Relaxed structures: Im-3m Li(111) on P6222 TaGe2(0001)

1 cell of Li(111) on 1 of TaGe2(0001), with [1-10] along [11-20]; the film is strained by +0.7% and +0.7% in the plane and −0.2% along its normal. The learned potential PET-MAD placed the film on the substrate, for up to three pairs of terminations. DFT then relaxed up to 6 Å on each side of the interface, with the rest of the substrate held and the rest of the film rigid, and the same atoms of each slab alone.

The interface (Ge12Li12Ta6), relaxed in r2SCAN+rVV10:
30
Lattice="4.9481 0 0 -2.474 4.2852 0 0 0 38.4" pbc="T T F"
Ge 3.684 0.716 7.671
Ge -1.198 3.585 7.669
Ta 1.244 2.143 7.925
Ge 1.22 0.669 10.007
Ta -1.236 2.143 10.009
Ge 1.258 3.618 10.007
Ta 2.474 0 12.237
Ge 0 1.402 12.237
Ge 2.474 2.883 12.237
Ge 3.723 0.691 14.497
Ta 1.233 2.145 14.469
Ge -1.256 3.596 14.496
Ta 3.704 2.141 16.73
Ge 1.176 0.716 16.754
Ge 1.297 3.572 16.755
Ta 2.482 0.026 18.85
Ge -0.029 1.478 19.101
Ge 2.526 2.836 19.106
Li 4.48 0.029 21.06
Li 1.489 1.755 21.076
Li -0.928 2.621 21.25
Li 2.504 0.197 23.026
Li 2.465 3.075 23.847
Li 0.025 1.631 24.529
Li 2.515 0.206 25.93
Li 2.52 3.066 26.8
Li 0.047 1.641 27.928
Li 2.52 0.212 28.96
Li 2.522 3.076 29.613
Li 0.049 1.648 30.932

The strained slab of Im-3m Li(111) alone (Li12), relaxed in r2SCAN+rVV10:
12
Lattice="4.9481 0 0 -2.474 4.2852 0 0 0 25.6" pbc="T T F"
Li 2.451 0.191 7.243
Li 2.455 3.048 8.459
Li -0.016 1.62 9.154
Li 2.463 0.193 10.262
Li 2.471 3.052 11.325
Li 0.004 1.627 12.238
Li 2.489 0.202 13.317
Li 2.494 3.062 14.187
Li 0.022 1.637 15.314
Li 2.494 0.208 16.347
Li 2.497 3.072 16.999
Li 0.024 1.644 18.319
